Relaxed surfaces of CrB2V (Amm2)

Miller indices refer to the conventional cell with roughly a = 2.9 Å, b = 3.0 Å, c = 7.9 Å. A slab's termination, or an adsorbate's site, needn't be the most stable one. Unless it was free, the lattice is the bulk crystal's, which may come from another functional.

A (111) slab (14 B, 7 Cr and 7 V atoms), relaxed in r2SCAN with the first 12 atoms held:
28
Lattice="4.17 0 0 -1.0581 4.081 0 0 0 27.4053" pbc="T T F"
B 3.206 2.967 11.311
Cr 1.121 3.594 11.477
V 0.094 1.086 11.892
B 2.179 1.732 12.063
B 1.152 2.435 13.327
Cr 3.237 3.061 13.492
V 2.21 0.553 13.908
B 0.125 1.199 14.079
B 3.268 1.902 15.342
Cr 1.183 2.529 15.508
V 0.156 0.021 15.923
B 2.241 0.667 16.094
B 0.054 0.055 7.337
Cr 2.105 0.628 7.659
B 2.11 2.847 7.76
V 0.03 2.182 7.87
B 1.106 3.493 9.292
Cr 0.062 0.055 9.517
V 2.156 1.622 9.822
B 0.069 2.278 10.04
B 1.214 1.365 17.359
Cr 3.306 1.994 17.546
V 1.221 3.558 17.923
B 0.178 0.141 18.13
Cr 1.255 1.442 19.461
B 3.335 0.799 19.568
V 3.352 3.009 19.886
B 1.231 3.608 20.114

A (001) slab (8 B, 4 Cr and 4 V atoms), relaxed in r2SCAN with the first 6 atoms held:
16
Lattice="2.9264 0 0 0 2.9706 0 0 0 28.7157" pbc="T T F"
B 0 0 11.894
B 1.463 0 12.897
Cr 0 1.485 13.544
V 1.463 0 15.171
B 0 1.485 15.84
B 1.463 1.485 16.842
V 1.463 0 7.335
B 0 1.485 7.943
B 1.463 1.485 8.937
Cr 0 0 9.606
V 1.463 1.485 11.228
Cr 0 0 17.478
V 1.463 1.485 19.125
B 0 0 19.79
B 1.463 0 20.873
Cr 0 1.485 21.259

A (013) slab (14 B, 7 Cr and 7 V atoms), relaxed in r2SCAN with the first 12 atoms held:
28
Lattice="2.9264 0 0 0 5.9518 0 0 0 27.1265" pbc="T T F"
B 0 2.165 11.219
Cr 0 5.911 11.47
V 1.463 3.72 11.703
B 1.463 1.501 11.969
B 0 4.389 13.188
Cr 0 2.183 13.439
V 1.463 5.944 13.672
B 1.463 3.725 13.939
B 0 0.661 15.157
Cr 0 4.407 15.408
V 1.463 2.217 15.642
B 1.463 5.949 15.908
B 0 3.65 7.336
B 1.463 2.996 7.742
Cr 0 1.504 7.754
V 1.463 5.219 7.785
B 0 5.866 9.258
Cr 0 3.704 9.542
V 1.463 1.513 9.678
B 1.463 5.207 10.002
B 0 2.896 17.132
Cr 0 0.664 17.402
V 1.463 4.458 17.621
B 1.463 2.224 17.874
Cr 0 2.895 19.26
V 1.463 0.671 19.48
B 0 5.066 19.455
B 1.463 4.367 19.83

A (113) slab (14 B, 7 Cr and 7 V atoms), relaxed in r2SCAN with the first 12 atoms held:
28
Lattice="4.17 0 0 0.9956 5.0346 0 0 0 24.9864" pbc="T T F"
V 3.206 2.03 10.548
B 2.147 3.987 10.769
B 1.121 2.554 10.963
Cr 4.232 4.495 11.171
V 1.152 0.735 12.182
B 4.264 2.692 12.402
B 3.237 1.259 12.597
Cr 2.179 3.2 12.805
V 4.264 4.475 13.815
B 2.21 1.397 14.036
B 2.179 4.999 14.231
Cr 4.295 1.905 14.439
V 3.139 4.665 7.382
B 1.133 1.579 7.543
B 0.081 0.247 7.658
Cr 3.157 2.01 8.088
V 1.118 3.339 8.821
B 3.237 0.248 9.164
B 3.192 3.859 9.336
Cr 1.135 0.733 9.603
V 2.202 3.187 15.428
B 0.151 0.095 15.668
B 4.263 3.697 15.853
Cr 2.244 0.608 16.109
V 4.378 1.887 16.99
B 3.296 3.729 17.381
B 2.265 2.359 17.478
Cr 1.243 4.207 17.515
